Relaxed crystal structures

YInW2N6 (Pmmm), relaxed in r2SCAN:
{"group": "Pmmm", "cell": {"a": 3.61, "b": 3.87, "c": 10.623}, "sites": [["Y", "1a", 0, 0, 0], ["In", "1g", 0, 0.5, 0.5], ["W", "2t", 0.5, 0.5, 0.2], ["N", "2r", 0, 0.5, 0.1363], ["N", "2s", 0.5, 0, 0.1496], ["N", "2t", 0.5, 0.5, 0.373]]}

YInW2N6 (C2/c), relaxed in r2SCAN:
{"group": "C2/c", "cell": {"a": 10.818, "b": 9.369, "c": 6.116, "beta": 110.41}, "sites": [["In", "4e", 0, 0.9176, 0.25], ["Y", "4e", 0, 0.2919, 0.25], ["W", "8f", 0.2925, 0.0927, 0.2573], ["N", "8f", 0.1091, 0.1048, 0.1477], ["N", "8f", 0.367, 0.2638, 0.3309], ["N", "8f", 0.3609, -0.003, 1.0489]]}

YInW2N6 (P31m), relaxed in r2SCAN:
{"group": "P31m", "cell": {"a": 5.978, "c": 12.374}, "sites": [["In", "1a", 0, 0, 0.012], ["In", "2b", "1/3", "2/3", 0.0136], ["Y", "1a", 0, 0, 0.5476], ["Y", "2b", "1/3", "2/3", 0.4908], ["W", "3c", 0.3376, 0, 0.2654], ["W", "3c", 0.6654, 0, 0.7623], ["N", "3c", 0.2938, 0, 0.4183], ["N", "3c", 0.3227, 0, 0.1089], ["N", "3c", 0.6305, 0, 0.6105], ["N", "3c", 0.6594, 0, 0.9216], ["N", "1a", 0, 0, 0.2587], ["N", "2b", "1/3", "2/3", 0.2736], ["N", "1a", 0, 0, 0.7513], ["N", "2b", "1/3", "2/3", 0.7687]]}

YInW2N6 (R3), relaxed in r2SCAN:
{"group": "R3", "cell": {"a": 5.461, "c": 14.148}, "sites": [["W", "3a", 0, 0, 0], ["W", "3a", 0, 0, 0.5001], ["Y", "3a", 0, 0, 0.2622], ["In", "3a", 0, 0, 0.7683], ["N", "9b", 0.0571, 0.3343, 0.058], ["N", "9b", -0.3381, -0.0851, 0.5587]]}

YInW2N6 (C2/c), relaxed in r2SCAN:
{"group": "C2/c", "cell": {"a": 10.333, "b": 10.5, "c": 6.104, "beta": 112}, "sites": [["Y", "4e", 0, 0.8988, 0.25], ["In", "4e", 0, 0.2282, 0.25], ["W", "8f", 0.3176, 0.0812, 0.2822], ["N", "8f", 0.1243, 0.082, 0.1618], ["N", "8f", 0.3851, 0.2403, 0.3894], ["N", "8f", 0.3665, 0.0399, 0.024]]}

YInW2N6 (P21/c), no spin, relaxed in r2SCAN:
{"group": "P2_1/c", "cell": {"a": 10.494, "b": 9.922, "c": 5.967, "beta": 109.6}, "sites": [["Y", "4e", 0.2567, 0.6515, 0.2098], ["In", "4e", 0.2626, 0.0134, 0.2101], ["W", "4e", 0.0493, 0.3372, 0.321], ["W", "4e", 0.5648, 0.8273, 0.2212], ["N", "4e", 0.8616, 0.3443, 0.1993], ["N", "4e", 0.1228, 0.5014, 0.3228], ["N", "4e", 0.1165, 0.2846, 0.6429], ["N", "4e", 0.3794, 0.8436, 0.1266], ["N", "4e", 0.6369, 0.9692, 0.405], ["N", "4e", 0.6088, 0.6748, 0.4278]]}

YInW2N6 (P21/c), relaxed in r2SCAN:
{"group": "P2_1/c", "cell": {"a": 10.724, "b": 9.437, "c": 6.05, "beta": 109.65}, "sites": [["In", "4e", 0.2485, 0.6662, 0.2254], ["Y", "4e", 0.2679, 0.0413, 0.2423], ["W", "4e", 0.0411, 0.3429, 0.2804], ["W", "4e", 0.547, 0.8416, 0.2317], ["N", "4e", 0.8561, 0.3577, 0.1688], ["N", "4e", 0.1243, 0.5083, 0.3173], ["N", "4e", 0.1059, 0.2766, 0.5894], ["N", "4e", 0.3641, 0.8473, 0.125], ["N", "4e", 0.6113, 1.0109, 0.3481], ["N", "4e", 0.6159, 0.7224, 0.4963]]}

YInW2N6 (I-4m2), relaxed in r2SCAN:
{"group": "I-4m2", "cell": {"a": 3.772, "c": 19.932}, "sites": [["Y", "2a", 0, 0, 0], ["In", "2c", 0, 0.5, 0.25], ["W", "4e", 0, 0, 0.3946], ["N", "4e", 0, 0, 0.3025], ["N", "4f", 0, 0.5, 0.0809], ["N", "4f", 0, 0.5, 0.9285]]}

YInW2N6 (C2), no spin, relaxed in r2SCAN:
{"group": "C2", "cell": {"a": 5.353, "b": 5.336, "c": 10.328, "beta": 105.15}, "sites": [["Y", "2a", 0, 0.01, 0], ["In", "2b", 0, 0.7867, 0.5], ["W", "4c", 0.5991, 0.0317, 0.211], ["N", "4c", 0.6957, 0.0359, 0.3954], ["N", "4c", 0.3249, 0.2569, 0.1615], ["N", "4c", 0.3243, 0.7544, 0.1431]]}

YInW2N6 (Pmc21), relaxed in r2SCAN:
{"group": "Pmc2_1", "cell": {"a": 7.686, "b": 5.489, "c": 5.833}, "sites": [["Y", "2a", 0, 0.2453, 0], ["In", "2b", 0.5, 0.2111, 0.0252], ["W", "4c", 0.2441, 0.2602, 0.4728], ["N", "2a", 0, 0.3384, 0.3936], ["N", "2b", 0.5, 0.1538, 0.4131], ["N", "4c", 0.1961, 0.0585, 0.7123], ["N", "4c", 0.2863, 0.4406, 0.1065]]}

YInW2N6 (P21/c), relaxed in r2SCAN:
{"group": "P2_1/c", "cell": {"a": 7.154, "b": 5.472, "c": 15.029, "beta": 90.08}, "sites": [["Y", "4e", 0.37, 0.6052, 0.1886], ["In", "4e", 0.8843, 0.5642, 0.1825], ["W", "4e", 0.1266, 0.0491, 0.088], ["W", "4e", 0.6267, 0.0385, 0.093], ["N", "4e", 0.1272, 0.036, 0.9496], ["N", "4e", 0.6212, 0.0837, 0.9402], ["N", "4e", 0.126, 0.3643, 0.1203], ["N", "4e", 0.6232, 0.3304, 0.1489], ["N", "4e", 0.0988, 0.8612, 0.1938], ["N", "4e", 0.6523, 0.8358, 0.1922]]}

YInW2N6 (Pbca), relaxed in r2SCAN:
{"group": "Pbca", "cell": {"a": 20.198, "b": 9.408, "c": 6.061}, "sites": [["In", "8c", 0.3742, 0.6668, 0.8772], ["Y", "8c", 0.3831, 0.4569, 0.3816], ["W", "8c", 0.2705, 0.344, 0.0478], ["W", "8c", 0.4769, 0.3419, 0.793], ["N", "8c", 0.1781, 0.3593, 0.045], ["N", "8c", 0.3118, 0.5109, 0.0472], ["N", "8c", 0.303, 0.2286, 0.8144], ["N", "8c", 0.5683, 0.3484, 0.7906], ["N", "8c", 0.4443, 0.5121, 0.7198], ["N", "8c", 0.4421, 0.2253, 0.5668]]}

YInW2N6 (I41/a), relaxed in r2SCAN:
{"group": "I4_1/a", "origin": 2, "cell": {"a": 12.885, "c": 12.583}, "sites": [["Y", "16f", 0.1242, 0.0012, 0.7516], ["In", "8e", 0, 0.25, 0.3831], ["In", "8d", 0, 0, 0.5], ["W", "8c", 0, 0, 0], ["W", "4b", 0, 0.25, 0.625], ["W", "4a", 0, 0.25, 0.125], ["W", "16f", 0.1257, 0.0087, 0.2481], ["N", "16f", 0.0301, 0.0663, 0.3403], ["N", "16f", 0.0358, -0.0487, 0.1455], ["N", "16f", 0.2224, 0.106, 0.1956], ["N", "16f", 0.212, -0.0856, 0.3093], ["N", "16f", -0.067, 0.1602, 0.5298], ["N", "16f", -0.1043, 0.2029, 0.2145]]}

YInW2N6 (P21/c), relaxed in r2SCAN:
{"group": "P2_1/c", "cell": {"a": 7.148, "b": 15.055, "c": 6.478, "beta": 123.48}, "sites": [["Y", "4e", 0.9262, 0.1764, 0.6101], ["In", "4e", 0.4256, 0.1811, 0.5976], ["W", "4e", 0.9063, 0.0896, 0.0625], ["W", "4e", 0.4045, 0.0877, 0.0615], ["N", "4e", 0.9131, 0.9416, 0.0702], ["N", "4e", 0.3921, 0.9473, 0.0385], ["N", "4e", 0.075, 0.1257, 0.3781], ["N", "4e", 0.5527, 0.1167, 0.3807], ["N", "4e", 0.3318, 0.1965, 0.8813], ["N", "4e", 0.7987, 0.196, 0.8787]]}

YInW2N6 (Pbcn), relaxed in r2SCAN:
{"group": "Pbcn", "cell": {"a": 10.189, "b": 9.468, "c": 6.129}, "sites": [["In", "4c", 0, 0.0859, 0.75], ["Y", "4c", 0, 0.2851, 0.25], ["W", "8d", 0.2921, 0.091, 0.0951], ["N", "8d", 0.1095, 0.1013, 0.0832], ["N", "8d", 0.3687, 0.2604, 0.0865], ["N", "8d", 0.3581, 0.9851, 0.3361]]}

YWN3 (Pnma), no spin, relaxed in r2SCAN:
{"group": "Pnma", "cell": {"a": 14.817, "b": 3.657, "c": 5.475}, "sites": [["Y", "4c", 0.1748, 0.25, 0.1238], ["W", "4c", 0.4121, 0.25, 0.0724], ["N", "4c", 0.0564, 0.25, 0.4522], ["N", "4c", 0.3045, 0.25, 0.8931], ["N", "4c", 0.379, 0.25, 0.3861]]}

YWN3 (Pbca), no spin, relaxed in r2SCAN:
{"group": "Pbca", "cell": {"a": 20.455, "b": 9.566, "c": 6.245}, "sites": [["Y", "8c", 0.3747, 0.6602, 0.9041], ["Y", "8c", 0.3781, 0.4588, 0.4053], ["W", "8c", 0.2699, 0.3402, 0.077], ["W", "8c", 0.4788, 0.3396, 0.765], ["N", "8c", 0.1798, 0.361, 0.0706], ["N", "8c", 0.3104, 0.5046, 0.084], ["N", "8c", 0.3012, 0.2325, 0.8374], ["N", "8c", 0.5688, 0.3558, 0.764], ["N", "8c", 0.4423, 0.5072, 0.7285], ["N", "8c", 0.4456, 0.2479, 0.5214]]}

YInW2N6 (Pbca), relaxed in r2SCAN+rVV10:
{"group": "Pbca", "cell": {"a": 20.176, "b": 9.332, "c": 6.029}, "sites": [["In", "8c", 0.3742, 0.6675, 0.8752], ["Y", "8c", 0.3829, 0.454, 0.3795], ["W", "8c", 0.27, 0.3451, 0.0412], ["W", "8c", 0.4771, 0.3426, 0.7941], ["N", "8c", 0.1777, 0.3601, 0.0427], ["N", "8c", 0.3106, 0.5142, 0.0484], ["N", "8c", 0.3038, 0.2339, 0.8032], ["N", "8c", 0.5685, 0.3497, 0.7926], ["N", "8c", 0.4447, 0.5135, 0.7165], ["N", "8c", 0.4418, 0.2224, 0.5699]]}

YInW2N6 (Pmc21), relaxed in r2SCAN+rVV10:
{"group": "Pmc2_1", "cell": {"a": 7.675, "b": 5.479, "c": 5.786}, "sites": [["Y", "2a", 0, 0.245, 0], ["In", "2b", 0.5, 0.2129, 0.0203], ["W", "4c", 0.2445, 0.2598, 0.4731], ["N", "2a", 0, 0.3387, 0.3956], ["N", "2b", 0.5, 0.1542, 0.4144], ["N", "4c", 0.1966, 0.0572, 0.7149], ["N", "4c", 0.2867, 0.4402, 0.1086]]}

YInW2N6 (P21/m), relaxed in r2SCAN:
{"group": "P2_1/m", "cell": {"a": 12.018, "b": 3.46, "c": 13.886, "beta": 109.45}, "sites": [["Y", "2e", 0.0073, 0.25, 0.3841], ["Y", "2e", 0.245, 0.25, 0.1086], ["In", "2e", 0.5314, 0.25, 0.4077], ["In", "2e", 0.7193, 0.25, 0.1022], ["W", "2e", 0.0029, 0.25, 0.861], ["W", "2e", 0.2352, 0.25, 0.6725], ["W", "2e", 0.5116, 0.25, 0.8205], ["W", "2e", 0.7528, 0.25, 0.6523], ["N", "2e", 0.0415, 0.25, 0.1002], ["N", "2e", 0.101, 0.25, 0.5616], ["N", "2e", 0.1652, 0.25, 0.9218], ["N", "2e", 0.2078, 0.25, 0.3877], ["N", "2e", 0.3644, 0.25, 0.6319], ["N", "2e", 0.3796, 0.25, 0.8559], ["N", "2e", 0.4602, 0.25, 0.2315], ["N", "2e", 0.5894, 0.25, 0.5797], ["N", "2e", 0.6394, 0.25, 0.9372], ["N", "2e", 0.7638, 0.25, 0.785], ["N", "2e", 0.7927, 0.25, 0.2744], ["N", "2e", 0.9782, 0.25, 0.7249]]}

YInW2N6 (P21/m), relaxed in r2SCAN+rVV10:
{"group": "P2_1/m", "cell": {"a": 11.971, "b": 3.455, "c": 13.83, "beta": 109.49}, "sites": [["Y", "2e", 0.0074, 0.25, 0.3843], ["Y", "2e", 0.2451, 0.25, 0.1081], ["In", "2e", 0.5313, 0.25, 0.408], ["In", "2e", 0.7199, 0.25, 0.1023], ["W", "2e", 0.0019, 0.25, 0.8613], ["W", "2e", 0.2354, 0.25, 0.673], ["W", "2e", 0.5112, 0.25, 0.8198], ["W", "2e", 0.7538, 0.25, 0.6525], ["N", "2e", 0.0415, 0.25, 0.0989], ["N", "2e", 0.1008, 0.25, 0.5616], ["N", "2e", 0.1649, 0.25, 0.9217], ["N", "2e", 0.2083, 0.25, 0.3889], ["N", "2e", 0.3651, 0.25, 0.6322], ["N", "2e", 0.3785, 0.25, 0.8549], ["N", "2e", 0.4594, 0.25, 0.2319], ["N", "2e", 0.5896, 0.25, 0.5799], ["N", "2e", 0.6389, 0.25, 0.9374], ["N", "2e", 0.7651, 0.25, 0.786], ["N", "2e", 0.7937, 0.25, 0.2742], ["N", "2e", 0.9767, 0.25, 0.7244]]}
